Relaxed crystal structures

CdBi3 (Pm-3m), relaxed in r2SCAN+rVV10:
{"group": "Pm-3m", "cell": {"a": 4.891}, "sites": [["Cd", "1a", 0, 0, 0], ["Bi", "3c", 0, 0.5, 0.5]]}

CdBi2 (Pa-3), relaxed in r2SCAN+rVV10:
{"group": "Pa-3", "cell": {"a": 7.187}, "sites": [["Cd", "4a", 0, 0, 0], ["Bi", "8c", 0.3779, 0.3779, 0.3779]]}

CdBi4 (P21/c), relaxed in r2SCAN+rVV10:
{"group": "P2_1/c", "cell": {"a": 6.192, "b": 6.324, "c": 9.059, "beta": 95.13}, "sites": [["Cd", "2a", 0, 0, 0], ["Bi", "4e", 0.2043, 0.2942, 0.2548], ["Bi", "4e", 0.3733, 0.6593, 0.0821]]}

CdBi4 (P21/c), relaxed in r2SCAN:
{"group": "P2_1/c", "cell": {"a": 6.255, "b": 6.372, "c": 9.179, "beta": 93.92}, "sites": [["Cd", "2a", 0, 0, 0], ["Bi", "4e", 0.2071, 0.2928, 0.2573], ["Bi", "4e", 0.3761, 0.6563, 0.0854]]}

CdBi6 (R-3), relaxed in r2SCAN+rVV10:
{"group": "R-3", "cell": {"a": 11.837, "c": 5.576}, "sites": [["Cd", "3a", 0, 0, 0], ["Bi", "18f", 0.2325, 0.0406, 0.314]]}

CdBi3 (Im-3m), relaxed in r2SCAN+rVV10:
{"group": "Im-3m", "cell": {"a": 6.302}, "sites": [["Cd", "2a", 0, 0, 0], ["Bi", "6b", 0, 0.5, 0.5]]}

CdBi2 (P21/c), relaxed in r2SCAN+rVV10:
{"group": "P2_1/c", "cell": {"a": 8.101, "b": 7.726, "c": 7.619, "beta": 129.65}, "sites": [["Cd", "4e", 0.2526, 0.0031, 0.2544], ["Bi", "4e", 0.1781, 0.3643, 0.3318], ["Bi", "4e", 0.3209, 0.6406, 0.1698]]}

CdBi2 (P-3m1), relaxed in r2SCAN+rVV10:
{"group": "P-3m1", "cell": {"a": 4.416, "c": 5.423}, "sites": [["Cd", "1a", 0, 0, 0], ["Bi", "2d", "1/3", "2/3", 0.3256]]}

CdBi4 (R-3m), relaxed in r2SCAN+rVV10:
{"group": "R-3m", "cell": {"a": 4.489, "c": 27.617}, "sites": [["Cd", "3a", 0, 0, 0], ["Bi", "6c", 0, 0, 0.3968], ["Bi", "6c", 0, 0, 0.2048]]}
